Relaxed structures: amorphous Zr55Cu25Al10Y10

A learned potential made each cell by melting and quenching, and DFT then relaxed it at 0 K.

A cell of the glass, with its volume free (Al10Cu24Y10Zr54), relaxed in r2SCAN:
98
Lattice="12.6167 0 0 0 12.6167 0 0 0 12.6167" pbc="T T T"
Zr 4.689 6.913 0.071
Al 2.068 10.908 0.22
Zr 2.403 1.287 0.292
Al 10.004 0.114 0.641
Zr 10.779 3.017 0.95
Zr 9.613 9.742 1.047
Y 5.373 2.08 1.326
Cu 8.268 1.902 1.407
Y 7.25 4.839 1.443
Zr 4.044 9.1 1.537
Cu 9.417 6.437 1.61
Zr 12.612 9.156 1.614
Zr 0.021 0.051 1.718
Zr 7.465 11.614 1.676
Zr 4.304 12.007 1.957
Al 3.158 3.944 2.089
Cu 11.661 5.47 2.077
Zr 7.212 8.289 2.185
Y 1.644 6.74 2.491
Zr 0.273 3.061 2.784
Zr 1.978 10.83 3.229
Cu 11.161 10.882 3.347
Y 4.878 6.14 3.404
Zr 9.737 0.811 3.511
Zr 2.553 1.432 3.464
Cu 7.412 2.951 3.527
Cu 7.908 6.245 3.833
Al 5.8 10.313 3.81
Y 10.308 7.672 3.885
Zr 6.666 0.448 4.095
Y 9.941 4.16 4.08
Zr 8.578 10.417 4.323
Cu 12.47 5.585 4.442
Zr 0.056 0.412 4.683
Zr 4.918 2.949 4.71
Zr 0.136 9.099 4.678
Zr 2.272 4.375 4.82
Zr 3.491 8.803 4.888
Cu 6.668 4.948 5.328
Zr 3.858 12.06 5.289
Zr 6.645 8.081 5.499
Cu 1.687 6.872 5.677
Cu 10.39 1.665 6.025
Cu 9.16 6.005 6.118
Zr 12.483 3.164 6.167
Zr 10.676 11.44 6.221
Zr 7.78 2.709 6.267
Cu 8.346 0.133 6.412
Zr 1.506 10.846 6.546
Zr 4.26 6.252 6.649
Al 5.578 1.094 6.739
Zr 6.505 10.963 6.692
Zr 2.633 2.051 6.943
Y 11.806 6.295 7.109
Cu 11.938 9.089 7.164
Zr 9.265 8.605 7.295
Al 9.977 3.954 7.554
Al 1.874 4.958 7.656
Zr 7.155 5.924 7.725
Zr 4.559 9.067 7.661
Zr 5.085 3.674 7.921
Zr 0.233 0.529 7.953
Cu 8.628 11.034 8.377
Zr 3.932 12.14 8.445
Y 1.661 8.1 8.451
Zr 9.91 1.124 8.622
Al 7.787 3.478 9.131
Zr 11.353 10.732 9.13
Zr 6.909 0.776 9.237
Zr 12.488 3.254 9.156
Zr 7.005 8.373 9.393
Cu 2.58 3.661 9.547
Zr 9.47 6.09 9.638
Cu 11.665 8.029 9.572
Cu 6.181 10.824 9.579
Cu 0.558 5.873 9.942
Zr 3.634 6.085 9.888
Al 2.122 1.294 9.996
Zr 1.625 11.091 10.012
Zr 4.68 2.431 10.585
Zr 6.512 5.555 10.748
Al 9.509 8.862 10.664
Zr 4.047 9.222 10.697
Zr 8.827 11.604 10.957
Cu 11.226 4.17 11.114
Zr 12.07 0.8 11.192
Zr 9.25 2.162 11.295
Zr 4.562 12.162 11.489
Cu 6.935 3.149 11.793
Zr 1.758 8.048 11.871
Zr 11.756 10.42 11.933
Cu 9.041 4.837 11.978
Cu 6.982 0.61 12.109
Y 1.398 4.312 12.206
Y 11.376 6.816 12.197
Cu 8.166 7.262 12.164
Zr 6.668 9.587 12.205
Cu 4.39 4.311 12.498

A cell of the glass, with its volume free (Al10Cu26Y10Zr56), relaxed in r2SCAN:
102
Lattice="12.7645 0 0 0 12.7645 0 0 0 12.7645" pbc="T T T"
Zr 2.769 6.092 0.156
Zr 1.55 3.118 0.323
Cu 7.302 7.959 0.445
Cu 4.183 1.293 0.612
Zr 1.65 12.661 0.793
Y 9.195 5.608 0.853
Zr 11.599 11.066 1.1
Cu 12.127 1.39 1.178
Y 1.654 9.106 1.203
Cu 6.224 9.985 1.213
Cu 5.981 5.426 1.376
Y 6.609 2.476 1.622
Al 11.38 8.099 1.623
Zr 4.748 7.884 1.752
Zr 9.258 0.653 1.975
Zr 0.107 5.173 2.124
Zr 8.811 9.704 2.158
Zr 3.827 4.013 2.387
Zr 10.444 3.132 2.463
Al 3.988 10.768 2.536
Zr 6.491 12.13 2.71
Cu 2.644 6.572 2.902
Al 0.791 2.364 2.998
Zr 3.466 0.926 3.128
Zr 7.416 7.197 3.123
Zr 11.577 0.364 3.756
Zr 1.464 11.308 3.776
Zr 7.559 4.464 3.882
Zr 0.477 7.556 3.925
Cu 9.254 11.618 3.887
Zr 10.172 6.706 3.98
Zr 11.422 9.854 4.122
Al 3.16 8.822 4.263
Zr 5.987 9.301 4.395
Zr 1.944 4.405 4.642
Zr 4.746 6.191 4.584
Zr 5.949 1.512 4.799
Zr 8.941 1.78 4.792
Zr 11.918 4.317 4.779
Cu 4.372 3.468 4.978
Cu 7.225 11.808 5.243
Zr 1.764 1.205 5.549
Zr 8.677 9.314 5.51
Zr 4.305 11.687 5.471
Al 7.316 6.616 5.865
Cu 12.578 11.88 5.851
Zr 1.209 9.586 6.345
Zr 2.239 6.956 6.442
Zr 11.886 7.11 6.548
Zr 9.684 12.087 6.533
Zr 11.589 1.758 6.552
Y 9.595 4.758 6.634
Zr 6.51 3.665 6.803
Cu 11.144 9.71 6.867
Cu 0.417 4.533 7.145
Zr 4.542 9.025 7.061
Cu 9.355 7.494 7.248
Zr 4.156 1.531 7.404
Cu 8.941 2.187 7.398
Zr 3.216 4.526 7.411
Cu 5.255 6.357 7.378
Cu 6.863 10.585 7.356
Zr 6.775 0.502 7.582
Cu 7.02 8.248 7.688
Zr 2.242 11.95 7.882
Zr 1.346 2.048 8.339
Zr 12.134 11.973 8.395
Cu 2.58 9.201 8.919
Zr 9.416 9.988 8.867
Al 0.731 6.419 8.977
Y 7.456 5.893 9.084
Y 11.505 3.798 9.312
Zr 12.55 9.15 9.262
Cu 7.91 3.093 9.417
Zr 4.639 11.351 9.396
Y 9.692 0.717 9.544
Zr 4.951 3.76 9.484
Zr 3.785 6.879 9.54
Zr 10.557 7.072 9.583
Cu 7.328 11.646 9.634
Zr 1.999 4.235 10.383
Y 6.598 9.045 10.506
Zr 3.194 1.023 10.707
Zr 6.228 1.199 10.846
Cu 9.542 4.784 10.93
Zr 0.152 1.12 11.043
Cu 1.692 7.908 10.972
Zr 1.734 10.916 10.978
Al 11.347 11.246 11.001
Cu 8.287 6.831 11.376
Cu 7.063 4.314 11.545
Al 3.858 8.82 11.802
Al 5.653 6.431 11.859
Zr 9.835 8.92 11.934
Y 12.383 6.244 11.955
Cu 12.444 9.107 12.002
Zr 8.838 2.471 12.119
Zr 4.569 3.637 12.246
Cu 10.658 0.543 12.308
Y 8.245 11.703 12.327
Al 11.474 3.386 12.467
Zr 4.566 11.578 12.541

A cell of the glass, with its volume free (Al10Cu24Y10Zr54), relaxed in r2SCAN:
98
Lattice="12.6064 0 0 0 12.6064 0 0 0 12.6064" pbc="T T T"
Cu 1.07 0.719 0.175
Zr 1.569 6.028 0.333
Cu 8.132 1.173 0.378
Zr 11.04 1.467 0.493
Zr 7.941 10.905 0.55
Al 6.242 2.881 0.562
Cu 9.519 8.665 0.675
Al 3.202 12.104 0.678
Zr 12.01 7.98 1.072
Cu 9.163 6.294 1.412
Y 10.998 11.062 1.365
Zr 6.995 7.924 1.482
Zr 5.071 10.156 1.458
Zr 11.572 4.84 1.561
Zr 4.262 6.915 1.839
Y 3.683 4.021 1.904
Zr 2.231 9.014 1.921
Y 5.818 0.591 2.224
Zr 0.835 2.906 2.176
Cu 3.067 1.296 2.258
Cu 8.802 0.059 2.55
Cu 8.097 2.544 2.485
Zr 6.779 5.007 2.505
Zr 0.9 12.24 2.733
Cu 9.152 9.565 2.973
Zr 1.092 6.381 3.317
Y 10.863 1.74 3.525
Al 9.392 4.528 3.57
Zr 10.39 7.27 3.614
Cu 4.714 8.772 3.699
Zr 6.949 10.994 3.908
Zr 12.564 9.486 3.976
Zr 3.44 11.357 4.046
Zr 5.195 2.812 4.318
Cu 2.335 4.187 4.598
Y 7.297 7.788 4.635
Zr 10.096 11.407 4.643
Zr 2.162 1.588 4.721
Zr 12.023 4.33 4.947
Zr 8.033 1.415 5.141
Cu 7.369 4.686 5.121
Y 4.605 5.897 5.223
Zr 2.335 8.33 5.438
Cu 9.56 3.559 5.849
Al 12.162 7.083 5.891
Zr 5.016 0.395 6.039
Zr 0.167 12.303 5.988
Zr 5.148 9.845 6.14
Cu 11.067 1.667 6.286
Zr 9.948 9.031 6.267
Zr 9.352 6.095 6.431
Cu 7.814 10.919 6.353
Cu 0.732 2.77 6.719
Al 3.65 3.117 6.693
Cu 12.41 9.836 6.66
Zr 1.823 5.523 6.949
Zr 6.555 3.202 7.19
Zr 2.617 10.921 7.157
Cu 6.485 6.174 7.283
Cu 2.311 0.944 7.437
Zr 10.126 11.851 7.945
Zr 3.864 7.827 8.02
Zr 7.214 0.217 8.055
Zr 9.343 2.411 8.159
Y 7.498 8.639 8.216
Zr 11.776 4.782 8.253
Zr 0.451 8.046 8.45
Al 10.219 7.34 8.801
Zr 12.198 1.338 8.877
Al 0.226 11.097 8.877
Zr 4.592 1.331 9.042
Zr 4.502 4.864 8.978
Zr 2.124 3.079 9.112
Zr 4.995 10.716 9.105
Zr 8.232 5.157 9.292
Cu 5.948 6.958 9.741
Al 2.353 9.728 9.739
Al 1.606 5.863 9.861
Al 7.891 10.933 10.17
Zr 2.313 0.028 10.33
Zr 6.759 2.816 10.28
Cu 10.445 3.337 10.334
Zr 9.396 0.695 10.685
Y 10.668 9.744 10.686
Cu 11.98 12.376 11.074
Zr 11.377 6.196 11.151
Cu 0.85 8.08 11.169
Zr 8.513 7.255 11.325
Zr 3.549 7.673 11.32
Cu 3.263 4.717 11.417
Y 0.377 3.265 11.49
Zr 6.241 9.039 11.461
Zr 5.774 12.552 11.585
Cu 3.761 10.396 11.655
Zr 3.704 2.187 12.003
Zr 5.922 5.552 12.077
Zr 1.025 10.516 12.17
Y 8.913 4.017 12.478

A cell of the glass, with its volume free (Al10Cu26Y10Zr56), relaxed in r2SCAN:
102
Lattice="12.7603 0 0 0 12.7603 0 0 0 12.7603" pbc="T T T"
Zr 3.272 2.872 0.024
Cu 9.692 11.755 0.043
Zr 3.999 7.978 0.104
Al 0.47 2.886 0.226
Zr 11.029 1.197 0.29
Zr 4.183 0.022 0.438
Zr 6.244 2.557 0.531
Zr 11.46 5.081 0.618
Al 9.067 3.664 0.71
Al 10.879 7.882 0.971
Cu 8.522 1.221 1.133
Zr 2.343 10.495 1.401
Zr 11.946 10.854 1.422
Zr 1.043 7.655 1.481
Cu 6.889 4.762 1.723
Zr 8.617 9.427 1.716
Zr 3.974 5.492 1.785
Zr 6.325 7.355 2.035
Zr 1.389 0.691 2.095
Zr 5.664 10.362 2.119
Al 6.309 0.447 2.493
Zr 1.43 4.432 2.45
Zr 9.02 6.146 2.839
Zr 4.316 2.713 2.952
Zr 11.575 3.222 2.952
Cu 11.71 0.613 3.064
Y 9.319 12.146 3.081
Al 11.864 6.176 3.25
Zr 3.779 8.445 3.356
Y 8.293 2.764 3.606
Zr 11.27 9.103 3.574
Cu 1.17 9.793 3.56
Zr 3.621 11.993 3.799
Cu 6.838 11.608 4.315
Zr 6.298 5.343 4.366
Zr 1.727 1.949 4.729
Y 7.418 8.71 4.722
Zr 3.398 4.85 4.787
Zr 0.379 11.892 4.798
Y 1.237 7.389 4.897
Al 0.267 4.463 5.132
Al 10.266 4.729 5.202
Cu 10.419 7.295 5.196
Cu 9.623 10.497 5.298
Cu 4.907 10.203 5.408
Y 5.718 1.368 5.52
Cu 8.594 0.303 5.594
Y 11.035 1.856 5.675
Cu 2.385 9.985 5.812
Zr 4.358 7.447 6.204
Cu 7.772 3.594 6.327
Zr 12.263 9.44 6.477
Al 2.845 12.471 6.521
Zr 8.293 6.17 6.66
Y 7.075 11.231 7.116
Cu 0.661 0.886 7.177
Zr 2.155 5.386 7.158
Zr 10.859 11.924 7.167
Zr 3.323 2.536 7.333
Zr 5.423 4.797 7.328
Zr 11.638 6.605 7.485
Zr 9.355 9.094 7.701
Cu 9.85 4.344 7.794
Y 12.668 3.603 7.989
Cu 4.881 0.148 8.092
Y 8.789 1.738 8.127
Al 1.611 8.202 8.097
Zr 3.912 10.194 8.068
Cu 6.123 2.304 8.198
Zr 6.368 7.947 8.164
Zr 0.87 11.212 8.481
Zr 2.482 0.562 9.304
Cu 0.931 5.937 9.423
Zr 3.789 6.508 9.411
Zr 11.818 9.172 9.423
Zr 9.131 6.954 9.537
Cu 6.876 0.025 9.586
Zr 7.28 4.538 9.641
Zr 9.505 11.69 9.843
Y 11.866 1.248 9.86
Zr 2.527 3.61 9.956
Zr 6.75 10.13 10.126
Cu 4.431 8.852 10.316
Cu 4.613 11.855 10.385
Zr 5.078 1.837 10.53
Zr 10.133 4.179 10.512
Cu 1.686 7.891 10.724
Cu 6.446 7.279 10.832
Cu 12.742 4.05 10.941
Zr 11.741 6.792 11.097
Zr 2.252 10.367 11.082
Zr 8.292 1.821 11.174
Al 11.895 11.39 11.366
Zr 9.588 9.366 11.547
Zr 5.16 5.084 11.814
Zr 1.348 0.293 12.072
Zr 1.979 5.585 12.145
Cu 12.753 9.164 12.189
Cu 4.838 10.393 12.222
Zr 8.508 6.376 12.462
Cu 6.835 8.95 12.589
Zr 7.143 12.03 12.587

A cell of the glass, with its volume free (Al10Cu24Y10Zr54), relaxed in r2SCAN:
98
Lattice="12.6101 0 0 0 12.6101 0 0 0 12.6101" pbc="T T T"
Zr 3.78 0.891 0.232
Zr 5.561 3.487 0.554
Zr 1.386 11.126 0.643
Cu 7.132 9.546 0.721
Y 4.359 9.941 0.668
Y 11.723 3.363 0.937
Al 2.533 3.555 0.999
Zr 11.566 9.363 0.974
Zr 8.76 4.922 1.143
Zr 11.387 0.091 1.177
Zr 3.747 6.317 1.227
Zr 11.39 6.656 1.201
Zr 6.456 12.449 1.238
Zr 8.618 1.808 1.67
Zr 8.37 7.834 2.243
Cu 5.611 7.932 2.405
Y 9.287 11.041 2.382
Zr 1.642 8.608 2.526
Y 1.43 1.118 2.7
Cu 5.977 2.066 2.849
Zr 6.291 5.311 2.838
Zr 1.096 5.494 2.803
Al 6.386 10.214 3.174
Zr 4.416 12.468 3.184
Al 12.271 10.866 3.286
Zr 3.815 3.584 3.608
Zr 10.695 4.862 3.679
Cu 4.172 9.406 3.721
Zr 10.463 1.614 3.943
Zr 10.964 8.288 4.033
Cu 0.279 3.07 4.128
Zr 3.78 6.667 4.205
Zr 7.575 0.066 4.375
Zr 7.721 3.168 4.465
Cu 8.303 9.501 4.552
Zr 2.251 10.994 4.632
Zr 8.42 6.303 4.86
Al 1.045 7.411 4.984
Al 5.37 1.572 5.503
Cu 0.178 9.645 5.534
Zr 12.47 0.029 5.576
Zr 2.473 1.377 5.623
Zr 6.081 8.169 5.594
Zr 1.683 4.716 5.699
Al 5.878 5.228 5.825
Zr 5.079 11.064 5.908
Zr 9.971 11.221 5.938
Cu 3.193 8.839 5.951
Cu 9.464 4.053 6.331
Al 9.231 1.375 6.545
Al 9.189 8.493 6.595
Zr 11.864 2.939 6.712
Y 11.382 6.218 6.742
Cu 7.491 10.371 6.806
Cu 6.952 0.299 6.997
Al 3.752 6.637 7.072
Y 3.964 3.496 7.353
Cu 8.072 6.058 7.491
Zr 7.269 3.233 7.645
Zr 1.736 11.222 7.642
Zr 1.319 8.021 7.765
Zr 4.278 0.335 8.036
Zr 11.648 9.666 7.951
Zr 11.295 0.171 8.498
Zr 1.382 1.608 8.467
Cu 9.841 2.62 8.644
Zr 1.414 4.999 8.62
Zr 7.16 8.331 8.712
Cu 9.803 7.591 8.797
Y 4.194 9.352 8.811
Cu 6.441 11.15 8.837
Cu 9.938 5.023 8.871
Zr 9.285 10.42 9.094
Zr 8.115 0.655 9.319
Y 5.538 5.706 9.301
Cu 1.332 9.503 9.876
Zr 11.996 3.566 10.031
Cu 2.613 7.003 9.966
Cu 8.241 6.184 10.144
Y 5.433 2.336 10.196
Zr 12.043 7.136 10.208
Zr 2.599 11.822 10.543
Zr 2.531 3.022 10.787
Zr 8.261 3.67 10.888
Cu 6.437 9.572 10.97
Zr 11.859 10.899 10.983
Al 5.603 11.946 11
Cu 4.517 7.81 11.275
Zr 10.255 1.316 11.368
Cu 3.885 5.215 11.43
Cu 10.447 5.272 11.495
Zr 0.574 1.096 11.679
Y 9.269 8.208 11.657
Zr 8.541 11.351 11.831
Cu 7.323 1.311 11.874
Zr 1.096 5.377 11.924
Zr 1.667 8.269 12.16
Zr 6.538 6.556 12.466

A cell of the glass, with its volume free (Al10Cu26Y10Zr56), relaxed in r2SCAN:
102
Lattice="12.7698 0 0 0 12.7698 0 0 0 12.7698" pbc="T T T"
Zr 4.949 2.852 0.203
Zr 1.458 8.39 0.16
Al 8.94 7.365 0.267
Zr 6.171 8.286 0.316
Cu 6.672 0.315 0.43
Cu 3.877 9.571 0.497
Zr 11.364 9.868 0.474
Zr 0.925 11.75 0.529
Zr 3.789 6.006 0.557
Zr 3.755 12.592 0.854
Zr 8.346 10.547 0.951
Zr 0.195 2.172 1.065
Zr 1.02 5.235 1.252
Cu 7.493 2.896 1.417
Al 10.104 2.641 1.462
Al 8.717 0.566 1.754
Zr 11.398 7.35 1.951
Cu 11.072 12.057 2.192
Zr 8.863 5.116 2.339
Zr 2.987 2.632 2.37
Zr 5.795 10.571 2.597
Zr 5.81 4.745 2.663
Zr 2.609 9.986 2.73
Cu 0.021 10.1 2.708
Zr 5.771 1.029 2.769
Zr 11.772 4.364 3.085
Zr 4.517 7.754 3.316
Y 7.793 8.063 3.305
Al 10.362 9.699 3.294
Zr 1.061 0.442 3.365
Cu 3.285 5.226 3.498
Zr 1.237 6.979 3.543
Cu 3.7 12.398 3.632
Zr 10.977 1.459 3.935
Zr 8.15 2.39 4.052
Zr 8.608 11.869 4.134
Zr 10.33 6.667 4.608
Cu 1.668 11.134 4.905
Zr 4.906 3.062 4.971
Zr 11.684 11.635 4.976
Y 1.446 3.644 5.129
Al 7.633 5.238 5.059
Cu 6.847 10.187 5.099
Zr 12.739 8.96 5.179
Cu 5.077 5.791 5.318
Zr 4.235 10.252 5.316
Zr 6.058 0.293 5.658
Zr 2.906 0.719 5.944
Zr 10.4 3.827 5.871
Zr 9.806 9.57 6.101
Y 2.815 7.338 6.322
Al 12.725 1.208 6.369
Zr 12.544 6.223 6.427
Cu 7.354 2.623 6.498
Zr 9.772 0.669 6.649
Y 6.356 8.039 6.796
Cu 3.621 4.459 7.144
Al 7.713 11.176 7.182
Cu 11.785 11.242 7.545
Y 9.353 6.19 7.701
Y 1.742 10.73 7.697
Y 6.322 4.713 7.88
Zr 4.667 1.978 8.029
Cu 11.785 2.981 8.004
Zr 4.963 11.723 7.999
Cu 8.92 3.199 8.178
Zr 1.687 2.766 8.444
Zr 11.522 8.592 8.419
Cu 4.152 9.138 8.434
Cu 4.412 6.598 8.514
Zr 7.42 0.867 8.649
Al 8.596 9.003 8.57
Cu 2.147 5.57 8.678
Cu 2.818 0.285 8.993
Zr 12.336 5.425 9.144
Zr 12.763 0.388 9.273
Zr 9.802 11.575 9.253
Al 10.286 1.641 9.444
Zr 1.502 8.101 9.558
Cu 10.241 4.093 9.884
Zr 6.438 10.24 10.036
Cu 7.982 4.712 10.111
Zr 6.938 7.262 10.175
Cu 6.134 3.034 10.254
Zr 3.97 4.48 10.411
Cu 9.586 6.631 10.418
Zr 12.761 10.438 10.63
Zr 5.238 0.457 10.809
Zr 4.076 7.782 10.791
Zr 12.712 3.095 10.906
Zr 3.135 10.861 10.942
Zr 9.336 9.444 11.16
Al 1.565 5.847 11.271
Cu 7.974 12.102 11.311
Zr 2.21 1.17 11.439
Zr 11.894 7.472 11.399
Y 8.303 2.243 11.676
Y 10.842 0.14 12.156
Cu 2.33 3.653 12.436
Y 10.734 4.867 12.514
Zr 6.654 5.276 12.454
Cu 5.79 10.965 12.517
